Relaxed structures from a DFT study of these cases:
- a regular C-C bond with added 2 H near the interface of SiO2 on the polar faces of 4H-SiC (model 4)
- a regular C-C bond near the interface of SiO2 on the polar faces of 4H-SiC (model 4)

They can include metastable forms and reference structures, such as a clean host or a free molecule. Learned potentials proposed many of the starting structures, and made any amorphous part.

A periodic cell (C92H10O62Si118), relaxed in r2SCAN:
282
Lattice="11.0972 0 0 -0.4268 11.089 0 -0.2095 -0.4619 25.8273" pbc="T T T"
C 10.212 9.212 0.549
C 8.883 4.12 0.638
C 1.645 0.392 0.705
C 9.736 1.121 0.714
C 6.71 1.914 0.681
C 0.76 3.327 0.706
C 7.176 9.958 0.684
C 4.18 10.664 0.737
C 3.767 2.573 0.824
C 5.919 4.713 0.804
C 2.945 5.532 0.774
C -0.045 6.277 0.757
C 8.044 7.03 0.784
C 5.07 7.735 0.823
C 2.183 8.56 0.76
Si 6.315 0.15 1.252
Si 0.35 1.606 1.34
Si 8.449 2.37 1.292
Si 10.592 4.567 1.336
Si 1.679 6.787 1.3
Si 9.767 7.519 1.304
Si 0.803 9.746 1.305
Si 8.919 10.457 1.254
Si 3.348 0.84 1.372
Si 2.478 3.816 1.351
Si 7.626 5.302 1.366
Si 4.643 6.005 1.358
Si 6.77 8.235 1.382
Si 5.444 3.054 1.511
Si 3.841 8.97 1.511
C 6.35 0.128 3.193
C 0.363 1.598 3.23
C 8.469 2.349 3.208
C 10.601 4.557 3.231
C 1.662 6.791 3.216
C 9.763 7.525 3.213
C 0.795 9.726 3.21
C 8.912 10.461 3.179
C 3.354 0.847 3.263
C 5.476 3.059 3.346
C 2.49 3.813 3.252
C 7.623 5.294 3.257
C 4.655 6.017 3.261
C 6.776 8.256 3.264
C 3.81 8.987 3.345
Si 9.749 1.103 3.836
Si -0.055 6.292 3.841
Si 10.183 9.24 3.845
Si 7.202 9.986 3.845
Si 1.642 0.363 3.863
Si 6.778 1.832 3.884
Si 3.759 2.574 3.909
Si 0.782 3.324 3.865
Si 8.901 4.062 3.867
Si 5.924 4.798 3.908
Si 2.932 5.542 3.861
Si 8.061 7.024 3.869
Si 5.086 7.743 3.912
Si 2.075 8.5 3.878
Si 4.229 10.728 3.894
C 9.75 1.102 5.737
C 2.929 5.545 5.749
C -0.061 6.287 5.734
C 10.182 9.246 5.739
C 7.2 9.985 5.746
C 1.645 0.369 5.753
C 6.777 1.837 5.775
C 3.774 2.579 5.784
C 0.784 3.321 5.751
C 8.9 4.057 5.755
C 5.922 4.799 5.783
C 8.053 7.02 5.758
C 5.075 7.755 5.784
C 2.07 8.507 5.759
C 4.224 10.727 5.777
Si 8.054 0.61 6.403
Si 5.067 1.356 6.421
Si 2.066 2.098 6.397
Si 10.175 2.825 6.386
Si 7.201 3.563 6.409
Si 4.207 4.308 6.394
Si 1.215 5.051 6.367
Si 9.331 5.784 6.379
Si 6.346 6.521 6.409
Si 3.357 7.272 6.384
Si 0.362 8.012 6.379
Si 8.477 8.75 6.381
Si 5.5 9.489 6.405
Si 2.508 10.234 6.391
Si 10.609 10.97 6.382
C 1.213 5.053 8.249
C -0.054 -0.11 8.28
C 8.053 0.61 8.304
C 5.066 1.355 8.324
C 2.069 2.111 8.288
C 10.169 2.823 8.286
C 7.199 3.562 8.308
C 4.207 4.305 8.278
C 9.324 5.781 8.27
C 6.333 6.517 8.296
C 3.355 7.277 8.266
C 0.362 8.014 8.273
C 8.476 8.747 8.277
C 5.5 9.489 8.306
C 2.512 10.24 8.283
Si 1.663 0.39 8.906
Si 9.755 1.099 8.935
Si 3.778 2.591 8.93
Si 0.771 3.34 8.897
Si 8.906 4.062 8.927
Si 5.907 4.785 8.923
Si 2.925 5.546 8.864
Si -0.064 6.277 8.878
Si 8.04 7.014 8.892
Si 5.059 7.761 8.916
Si 2.079 8.512 8.886
Si 10.183 9.257 8.895
Si 7.21 9.977 8.936
Si 4.216 10.713 8.947
Si 6.777 1.841 8.952
C 2.92 5.55 10.719
C 1.681 0.41 10.786
C 9.757 1.094 10.843
C 3.765 2.604 10.831
C 0.75 3.354 10.776
C 8.902 4.068 10.832
C 5.895 4.768 10.815
C -0.066 6.283 10.751
C 8.032 7.008 10.761
C 5.056 7.755 10.809
C 2.078 8.518 10.761
C 10.194 9.265 10.775
C 7.219 9.971 10.837
C 6.78 1.835 10.852
C 4.223 10.705 10.855
Si 1.648 6.783 11.338
Si 9.753 7.524 11.33
Si 0.377 1.623 11.415
Si 2.448 3.856 11.376
Si 7.592 5.284 11.425
Si 4.61 6.016 11.396
Si 6.776 8.244 11.428
Si 0.818 9.777 11.374
Si 6.37 0.102 11.491
Si 3.394 0.886 11.485
Si 8.496 2.344 11.487
Si 5.467 3.036 11.497
Si 10.594 4.6 11.482
Si 3.763 8.964 11.473
Si 8.923 10.449 11.512
C 9.735 7.539 13.147
C 2.311 3.97 13.216
C 1.649 6.799 13.175
C 0.858 9.852 13.223
C 0.397 1.642 13.275
C 7.533 5.268 13.309
C 4.58 5.984 13.268
C 6.782 8.223 13.319
C 6.397 0.078 13.395
C 3.516 0.893 13.423
C 8.547 2.349 13.405
C 5.464 2.917 13.436
C 3.753 8.896 13.434
H 3.056 3.27 13.529
C 10.559 4.66 13.492
C 8.944 10.419 13.542
Si 8.095 7.004 13.824
Si 1.726 0.457 13.905
Si 5.795 4.729 13.93
Si 2.854 5.588 13.856
Si -0.024 6.517 13.933
Si 5.098 7.657 13.921
Si 1.891 8.469 13.939
Si 10.356 9.129 13.941
Si 9.837 1.103 13.999
Si 6.878 1.807 14.014
Si 0.737 3.37 13.954
Si 8.831 4.125 14.024
Si 4.25 10.605 13.973
Si 7.178 9.904 14.069
C 4.318 2.064 14.196
H 3.657 2.699 14.782
H 4.814 1.572 15.04
C 0.373 8.039 15.164
O 8.434 6.965 15.436
O 1.559 0.532 15.55
O 2.794 5.498 15.49
O 5.373 7.482 15.543
O 10.092 1.198 15.636
O 7.067 1.857 15.648
O 0.838 3.09 15.598
O 5.617 4.876 15.555
O 4.292 10.48 15.617
O 8.579 4.337 15.656
O 6.838 9.807 15.706
Si 0.485 1.595 16.183
H 0.349 8.098 16.246
Si 8.443 5.735 16.498
Si 5.592 6.196 16.522
Si 5.51 10.114 16.626
Si 2.891 5.49 17.1
Si 6.778 1.786 17.233
O 7.03 6.016 17.302
O 9.77 5.734 17.41
O 5.563 2.803 17.539
O 1.435 6.063 17.547
O 4.283 6.275 17.484
O 6.264 0.303 17.55
O 0.573 1.517 17.773
O 3.235 4.072 17.811
O 4.949 9.118 17.8
O 8.045 1.967 18.237
Si -0.034 6.204 18.238
Si 4.499 3.4 18.595
O -0.344 7.768 18.558
O 10.517 10.394 19.113
Si 0.259 0.888 19.224
Si 4.601 9.599 19.324
O 3.944 -0.287 19.413
O 3.77 2.271 19.447
O 5.417 4.293 19.617
O 0.027 5.251 19.567
Si -0.009 8.96 19.601
O 10.143 1.779 19.841
Si 8.523 1.961 19.801
O 1.593 9.008 19.751
O 5.95 10.033 20.042
O 1.613 0.93 20.111
Si 3.232 0.953 20.161
O 2.246 6.469 20.236
O 4.036 8.361 20.214
O 7.937 3.379 20.373
Si 2.53 8.022 20.628
O 7.982 0.767 20.768
Si 6.448 3.89 20.819
Si 1.075 5.461 20.764
O 8.251 9.27 20.933
O 10.58 8.496 21.071
Si 7.078 10.353 21.108
O 1.799 4.155 21.4
O 5.811 2.604 21.562
O 3.682 1.063 21.727
O 8.583 6.746 21.711
O 6.542 5.146 21.832
Si 9.161 8.256 21.788
O 0.39 6.184 22.042
O 2.141 8.215 22.207
Si 4.586 2.157 22.494
O 6.572 10.078 22.625
Si 7.487 6.102 22.725
O 3.789 3.502 22.924
Si 2.449 4.367 22.891
Si 1.393 7.024 23.035
O 2.619 5.948 23.293
O 6.634 7.373 23.356
O 9.196 8.556 23.395
Si 6.252 8.938 23.735
O 5.213 1.543 23.865
O 8.226 5.169 23.871
O 4.644 9.033 23.947
O 7.657 2.545 24.043
O 2.972 -0.342 24.138
O 0.99 1.431 24.104
O 10.125 3.265 24.086
O 1.485 3.921 24.084
O -0.016 10.058 24.07
O 0.337 7.466 24.182
Si 10.377 8.679 24.511
Si 8.652 3.732 24.57
Si 1.473 0.005 24.676
Si 0.474 2.847 24.687
Si 6.272 2.275 24.852
Si 3.469 9.628 24.872
O 7.048 9.44 25.058
O 5.739 3.834 25.211
O 2.457 8.329 25.197
H 9.534 0.669 25.441
H 2.772 5.079 25.511
H -0.258 5.799 25.49
H 7.793 6.57 25.52
H 3.623 2.123 25.558
H 4.803 7.279 25.557

A periodic cell (C92H10O62Si118, charge -1, net moment 1 μB), relaxed in r2SCAN:
282
Lattice="11.0972 0 0 -0.4268 11.089 0 -0.2095 -0.4619 25.8273" pbc="T T T"
C 8.886 4.12 0.641
C 10.218 9.213 0.55
C 1.648 0.393 0.708
C 9.741 1.123 0.714
C 6.713 1.917 0.683
C 0.764 3.329 0.707
C 7.178 9.964 0.68
C 4.182 10.666 0.738
C 3.77 2.575 0.826
C 5.922 4.716 0.806
C 2.948 5.534 0.774
C -0.04 6.279 0.756
C 8.049 7.032 0.785
C 5.072 7.737 0.821
C 2.184 8.561 0.763
Si 6.316 0.152 1.256
Si 0.354 1.608 1.345
Si 8.452 2.371 1.296
Si 10.596 4.569 1.341
Si 1.683 6.788 1.306
Si 9.773 7.52 1.307
Si 0.808 9.747 1.312
Si 8.922 10.459 1.256
Si 3.351 0.843 1.377
Si 2.481 3.818 1.356
Si 7.629 5.304 1.37
Si 4.646 6.007 1.362
Si 6.772 8.238 1.379
Si 5.446 3.057 1.515
Si 3.844 8.972 1.514
C 6.352 0.13 3.191
C 0.369 1.6 3.231
C 8.474 2.35 3.206
C 10.608 4.559 3.232
C 1.667 6.792 3.218
C 9.77 7.525 3.212
C 0.8 9.728 3.214
C 8.916 10.462 3.177
C 3.358 0.849 3.264
C 5.479 3.061 3.345
C 2.494 3.815 3.253
C 7.628 5.295 3.257
C 4.658 6.02 3.261
C 6.779 8.257 3.259
C 3.813 8.989 3.345
Si 9.755 1.105 3.839
Si -0.047 6.293 3.85
Si 10.189 9.24 3.85
Si 7.205 9.986 3.845
Si 1.648 0.365 3.872
Si 6.783 1.834 3.884
Si 3.762 2.576 3.915
Si 0.789 3.326 3.874
Si 8.908 4.063 3.871
Si 5.927 4.8 3.91
Si 2.936 5.544 3.869
Si 8.067 7.026 3.87
Si 5.087 7.746 3.915
Si 2.08 8.5 3.887
Si 4.232 10.729 3.898
C 9.759 1.105 5.733
C -0.05 6.285 5.739
C 10.19 9.245 5.738
C 7.203 9.986 5.737
C 1.653 0.368 5.757
C 6.783 1.839 5.767
C 3.778 2.581 5.785
C 0.794 3.321 5.756
C 8.912 4.058 5.753
C 5.927 4.802 5.779
C 2.934 5.544 5.753
C 8.062 7.023 5.751
C 5.075 7.758 5.783
C 2.077 8.504 5.765
C 4.225 10.729 5.776
Si 8.062 0.61 6.395
Si 5.072 1.357 6.419
Si 2.074 2.095 6.412
Si 10.187 2.825 6.396
Si 7.211 3.567 6.403
Si 4.212 4.31 6.402
Si 1.225 5.048 6.385
Si 9.341 5.787 6.384
Si 6.353 6.53 6.401
Si 3.359 7.266 6.404
Si 0.37 8.011 6.392
Si 8.482 8.755 6.38
Si 5.501 9.492 6.41
Si 2.511 10.229 6.405
Si 10.614 10.969 6.385
C -0.051 -0.113 8.273
C 8.062 0.609 8.28
C 5.076 1.356 8.308
C 2.082 2.102 8.301
C 10.189 2.823 8.293
C 7.213 3.57 8.289
C 4.216 4.307 8.282
C 1.225 5.044 8.268
C 9.337 5.787 8.269
C 6.343 6.536 8.269
C 3.356 7.261 8.289
C 0.369 8.012 8.28
C 8.479 8.757 8.266
C 5.495 9.495 8.305
C 2.512 10.229 8.293
Si 1.66 0.376 8.921
Si 9.759 1.096 8.933
Si 6.794 1.841 8.921
Si 3.796 2.588 8.938
Si 0.795 3.331 8.932
Si 8.92 4.065 8.925
Si 5.925 4.811 8.894
Si 2.929 5.526 8.916
Si -0.049 6.275 8.898
Si 8.047 7.026 8.88
Si 5.062 7.764 8.922
Si 2.082 8.499 8.924
Si 10.186 9.257 8.899
Si 7.207 9.984 8.933
Si 4.21 10.724 8.956
C 8.041 7.033 10.735
C 1.663 0.384 10.79
C 9.752 1.087 10.827
C 6.811 1.84 10.794
C 3.823 2.59 10.83
C 0.79 3.332 10.823
C 8.925 4.072 10.818
C 5.929 4.819 10.756
C 2.926 5.505 10.79
C -0.042 6.276 10.764
C 5.055 7.762 10.799
C 2.088 8.494 10.797
C 10.189 9.263 10.767
C 7.201 9.987 10.825
C 4.204 10.729 10.854
Si 9.763 7.521 11.318
Si 0.36 1.593 11.426
Si 5.563 3.095 11.4
Si 7.628 5.317 11.393
Si 4.623 6.029 11.4
Si 1.667 6.761 11.423
Si 6.768 8.259 11.422
Si 0.81 9.734 11.411
Si 6.349 0.135 11.478
Si 3.354 0.892 11.491
Si 8.505 2.347 11.471
Si 2.513 3.769 11.476
Si 10.621 4.59 11.493
Si 3.779 8.99 11.505
Si 8.906 10.443 11.511
C 9.747 7.513 13.116
C 5.738 3.147 13.247
C 0.327 1.582 13.281
C 7.62 5.347 13.266
C 4.598 6.017 13.27
C 1.692 6.685 13.272
C 6.776 8.25 13.307
C 0.802 9.733 13.255
C 6.343 0.169 13.379
C 3.272 0.952 13.421
C 8.54 2.363 13.389
C 2.47 3.646 13.391
C 3.797 9.008 13.397
H 4.748 2.842 13.505
C 10.59 4.627 13.464
C 8.887 10.407 13.506
Si 8.118 7.053 13.803
Si 1.574 0.316 13.898
Si 5.92 4.862 13.864
Si 2.914 5.432 13.91
Si 5.072 7.73 13.911
Si 9.764 1.076 13.977
Si 6.859 1.879 13.984
Si 0.707 3.302 13.965
Si 8.859 4.142 13.993
Si -0.033 6.489 13.969
Si 10.303 9.066 13.975
Si 7.115 9.949 14.037
Si 4.172 10.759 13.975
Si 1.899 8.411 14.148
C 3.115 2.378 14.162
H 3.994 2.655 14.738
H 2.469 2.191 15.011
C 0.181 7.954 15.205
O 8.374 7.001 15.429
O 5.707 4.923 15.497
O 2.849 5.348 15.544
O 5.348 7.518 15.537
O 1.366 0.42 15.551
O 9.934 1.139 15.633
O 6.955 1.945 15.63
O 0.646 3.033 15.621
O 8.6 4.37 15.624
O 4.244 10.698 15.623
O 6.756 9.872 15.675
Si 0.324 1.52 16.177
H 0.242 8.028 16.28
Si 8.444 5.764 16.472
Si 5.616 6.222 16.488
Si 5.447 10.224 16.599
Si 2.903 5.502 17.137
Si 6.731 1.862 17.22
O 7.04 6.032 17.305
O 9.765 5.749 17.4
O 1.447 6.12 17.537
O 4.322 6.257 17.477
O 6.258 0.369 17.569
O 5.522 2.881 17.564
O 4.872 9.2 17.748
O 0.466 1.472 17.767
O 3.177 4.125 17.956
O 8.011 2.048 18.224
Si -0.033 6.213 18.216
O -0.373 7.756 18.605
Si 4.476 3.441 18.653
Si 0.214 0.881 19.237
O 10.483 10.385 19.166
Si 4.579 9.61 19.295
O 3.932 -0.277 19.465
O 3.79 2.273 19.489
O 0.05 5.233 19.534
Si -0.026 8.953 19.627
O 5.399 4.32 19.682
Si 8.485 1.978 19.787
O 1.577 9.008 19.751
O 10.102 1.774 19.863
O 5.956 9.973 20.004
O 1.589 0.956 20.095
Si 3.208 0.968 20.183
O 2.256 6.463 20.227
O 4.026 8.354 20.17
O 7.92 3.384 20.411
Si 2.528 8.018 20.607
O 7.92 0.767 20.725
Si 1.084 5.45 20.738
Si 6.435 3.894 20.862
O 8.26 9.289 20.944
O -0.513 8.503 21.112
Si 7.056 10.345 21.08
O 1.808 4.151 21.395
O 5.796 2.605 21.597
O 8.574 6.759 21.728
O 3.636 1.081 21.758
Si 9.155 8.27 21.805
O 6.537 5.145 21.882
O 0.394 6.174 22.017
O 2.148 8.212 22.19
Si 4.563 2.16 22.518
O 6.545 10.074 22.6
Si 7.49 6.109 22.75
Si 2.437 4.373 22.893
O 3.776 3.507 22.958
Si 1.386 7.025 23.011
O 2.611 5.954 23.29
O 6.635 7.38 23.379
O 9.182 8.57 23.413
Si 6.245 8.949 23.733
O 5.2 1.541 23.884
O 8.243 5.176 23.886
O 4.638 9.031 23.948
O 7.65 2.551 24.043
O 2.971 -0.344 24.139
O 1.004 1.438 24.107
O 10.117 3.244 24.09
O 1.458 3.939 24.078
O -0.018 10.066 24.072
O 0.331 7.472 24.158
Si 10.378 8.684 24.514
Si 8.652 3.73 24.577
Si 1.476 0.008 24.68
Si 0.472 2.848 24.691
Si 6.269 2.277 24.858
Si 3.467 9.627 24.876
O 7.037 9.473 25.05
O 5.741 3.839 25.213
O 2.451 8.333 25.199
H 9.539 0.672 25.442
H 2.774 5.081 25.511
H -0.251 5.8 25.489
H 7.801 6.571 25.521
H 3.624 2.125 25.559
H 4.802 7.28 25.556

A periodic cell (C92H10O62Si118, charge -1, net moment 1 μB), relaxed in r2SCAN:
282
Lattice="11.0972 0 0 -0.4268 11.089 0 -0.2095 -0.4619 25.8273" pbc="T T T"
C 8.883 4.118 0.639
C 10.211 9.212 0.55
C 1.643 0.39 0.705
C 9.735 1.12 0.714
C 6.709 1.914 0.68
C 0.76 3.327 0.705
C 7.175 9.958 0.691
C 4.179 10.664 0.736
C 3.766 2.572 0.823
C 5.918 4.712 0.803
C 2.944 5.532 0.772
C -0.045 6.276 0.757
C 8.043 7.03 0.785
C 5.07 7.735 0.821
C 2.182 8.559 0.759
Si 6.313 0.149 1.256
Si 0.349 1.605 1.343
Si 8.448 2.369 1.296
Si 10.592 4.566 1.34
Si 1.679 6.786 1.303
Si 9.768 7.518 1.307
Si 0.803 9.745 1.308
Si 8.919 10.456 1.261
Si 3.347 0.84 1.374
Si 2.478 3.815 1.354
Si 7.625 5.302 1.369
Si 4.643 6.004 1.36
Si 6.769 8.234 1.386
Si 5.443 3.054 1.513
Si 3.84 8.97 1.511
C 6.348 0.129 3.192
C 0.363 1.599 3.229
C 8.469 2.348 3.207
C 10.602 4.556 3.231
C 1.662 6.791 3.215
C 9.764 7.525 3.212
C 0.795 9.726 3.21
C 8.912 10.461 3.18
C 3.354 0.847 3.261
C 5.476 3.06 3.344
C 2.49 3.813 3.251
C 7.623 5.294 3.256
C 4.655 6.018 3.259
C 6.775 8.255 3.263
C 3.809 8.988 3.342
Si 9.75 1.104 3.841
Si -0.054 6.291 3.846
Si 10.184 9.24 3.85
Si 7.201 9.986 3.848
Si 1.642 0.364 3.868
Si 6.777 1.833 3.888
Si 3.759 2.574 3.913
Si 0.783 3.324 3.871
Si 8.902 4.061 3.872
Si 5.924 4.798 3.911
Si 2.932 5.542 3.865
Si 8.062 7.024 3.871
Si 5.085 7.744 3.915
Si 2.075 8.5 3.883
Si 4.228 10.728 3.898
C 9.752 1.104 5.736
C 2.93 5.544 5.748
C -0.059 6.285 5.733
C 10.183 9.247 5.738
C 7.198 9.987 5.742
C 1.647 0.369 5.753
C 6.777 1.838 5.773
C 3.774 2.579 5.782
C 0.786 3.321 5.752
C 8.903 4.057 5.753
C 5.924 4.801 5.78
C 8.056 7.022 5.752
C 5.074 7.759 5.781
C 2.071 8.507 5.759
C 4.222 10.729 5.775
Si 8.056 0.611 6.404
Si 5.066 1.356 6.427
Si 2.068 2.097 6.407
Si 10.179 2.826 6.396
Si 7.204 3.565 6.412
Si 4.209 4.307 6.4
Si 1.218 5.049 6.375
Si 9.332 5.784 6.383
Si 6.348 6.527 6.405
Si 3.358 7.27 6.39
Si 0.363 8.011 6.383
Si 8.475 8.753 6.381
Si 5.497 9.493 6.412
Si 2.508 10.234 6.398
Si 10.61 10.971 6.387
C -0.052 -0.109 8.279
C 8.056 0.611 8.292
C 5.066 1.354 8.32
C 2.074 2.109 8.291
C 10.177 2.825 8.291
C 7.203 3.564 8.3
C 4.212 4.303 8.276
C 1.218 5.049 8.254
C 9.325 5.783 8.268
C 6.337 6.531 8.277
C 3.358 7.272 8.267
C 0.362 8.012 8.27
C 8.471 8.754 8.268
C 5.494 9.498 8.31
C 2.511 10.238 8.286
Si 1.665 0.39 8.92
Si 9.754 1.099 8.941
Si 3.784 2.589 8.949
Si 0.782 3.336 8.917
Si 8.907 4.062 8.936
Si 5.915 4.802 8.912
Si 2.931 5.538 8.878
Si -0.062 6.273 8.883
Si 8.04 7.022 8.888
Si 5.061 7.767 8.919
Si 2.08 8.506 8.889
Si 10.177 9.257 8.889
Si 7.207 9.986 8.941
Si 6.779 1.839 8.951
Si 4.208 10.723 8.968
C 2.929 5.536 10.73
C 8.036 7.023 10.748
C 1.681 0.402 10.796
C 9.752 1.095 10.839
C 6.785 1.828 10.822
C 3.793 2.601 10.838
C 0.772 3.345 10.8
C 8.908 4.069 10.833
C 5.911 4.806 10.769
C -0.061 6.274 10.751
C 5.057 7.768 10.803
C 2.079 8.504 10.756
C 10.182 9.262 10.757
C 7.209 9.983 10.838
C 4.203 10.717 10.881
Si 1.657 6.765 11.343
Si 9.755 7.521 11.321
Si 0.804 9.756 11.35
Si 0.37 1.609 11.421
Si 2.49 3.828 11.411
Si 7.603 5.301 11.423
Si 4.626 6.023 11.388
Si 6.776 8.256 11.429
Si 6.352 0.123 11.501
Si 3.383 0.908 11.547
Si 8.48 2.345 11.496
Si 5.527 3.083 11.502
Si 10.607 4.586 11.493
Si 3.759 8.967 11.481
Si 8.915 10.451 11.511
C 9.752 7.519 13.133
C 1.669 6.749 13.177
C 0.793 9.746 13.179
C 0.374 1.598 13.278
C 5.728 3.122 13.268
C 2.392 3.896 13.268
C 7.61 5.35 13.298
C 4.609 6.002 13.256
C 6.785 8.248 13.32
C 6.351 0.111 13.407
C 8.544 2.342 13.404
C 3.744 8.885 13.428
C 3.337 0.748 13.507
C 10.601 4.621 13.498
C 8.93 10.413 13.536
H 3.164 3.223 13.643
Si 8.121 7.038 13.821
Si 1.579 0.302 13.889
Si 5.885 4.774 13.869
Si 2.901 5.549 13.857
Si -0.011 6.483 13.924
Si 5.101 7.665 13.916
Si 1.884 8.428 13.923
Si 10.33 9.084 13.936
Si 9.793 1.108 13.994
Si 6.807 1.888 13.981
Si 0.785 3.311 13.966
Si 8.845 4.129 14.005
Si 4.221 10.596 14.002
Si 7.155 9.937 14.066
C 3.67 1.658 14.646
H 4.401 2.445 14.559
C 0.367 8.01 15.159
O 8.454 7.007 15.441
O 1.326 0.318 15.532
O 5.688 4.911 15.512
O 2.818 5.499 15.497
O 5.377 7.506 15.545
O 9.986 1.228 15.644
H 3.284 1.405 15.621
O 6.993 1.907 15.631
O 0.854 2.991 15.607
O 8.607 4.362 15.643
O 4.275 10.375 15.635
O 6.854 9.837 15.716
Si 0.405 1.516 16.167
H 0.358 8.063 16.24
Si 8.464 5.758 16.478
Si 5.627 6.202 16.495
Si 5.516 10.106 16.63
Si 2.915 5.507 17.099
Si 6.733 1.809 17.206
O 7.059 6.035 17.301
O 9.794 5.751 17.398
O 6.205 0.33 17.533
O 4.326 6.257 17.477
O 5.55 2.849 17.568
O 1.465 6.108 17.55
O 0.557 1.461 17.757
O 4.995 9.117 17.837
O 3.205 4.1 17.86
O 8.005 1.954 18.229
Si -0.012 6.22 18.223
Si 4.48 3.428 18.615
O -0.339 7.776 18.575
Si 0.242 0.887 19.224
O 10.493 10.394 19.155
Si 4.601 9.625 19.333
O 3.919 -0.28 19.398
O 3.764 2.283 19.464
O 0.053 5.26 19.552
Si -0.016 8.963 19.621
O 5.387 4.315 19.657
O 10.132 1.802 19.816
Si 8.508 1.966 19.779
O 1.585 9.02 19.781
O 1.598 0.946 20.112
O 5.918 10.104 20.082
Si 3.218 0.96 20.157
O 2.267 6.484 20.249
O 4.04 8.393 20.237
O 7.921 3.383 20.363
Si 2.535 8.037 20.644
O 8.014 0.775 20.783
Si 6.437 3.89 20.827
Si 1.091 5.469 20.753
O 8.22 9.253 20.936
O 10.566 8.499 21.09
Si 7.078 10.372 21.123
O 1.809 4.161 21.393
O 5.813 2.595 21.569
O 3.674 1.057 21.726
O 8.581 6.74 21.723
Si 9.145 8.255 21.794
O 6.541 5.136 21.855
O 0.398 6.183 22.034
O 2.143 8.219 22.224
Si 4.582 2.15 22.492
O 6.586 10.093 22.646
Si 7.484 6.099 22.737
O 3.787 3.496 22.925
Si 2.448 4.365 22.888
Si 1.391 7.022 23.037
O 2.616 5.945 23.3
O 6.632 7.376 23.36
O 9.184 8.56 23.401
Si 6.254 8.943 23.741
O 5.209 1.54 23.867
O 8.228 5.17 23.883
O 4.645 9.038 23.945
O 7.655 2.545 24.044
O 2.969 -0.342 24.138
O 0.983 1.426 24.104
O 10.122 3.261 24.087
O 1.48 3.915 24.076
O -0.016 10.053 24.069
O 0.327 7.461 24.179
Si 10.371 8.677 24.513
Si 8.65 3.73 24.576
Si 1.471 0.002 24.678
Si 0.472 2.844 24.688
Si 6.269 2.273 24.853
Si 3.467 9.627 24.872
O 7.047 9.438 25.066
O 5.737 3.834 25.209
O 2.453 8.329 25.194
H 9.533 0.667 25.442
H 2.771 5.078 25.509
H -0.259 5.796 25.49
H 7.793 6.572 25.521
H 3.621 2.122 25.556
H 4.804 7.279 25.556
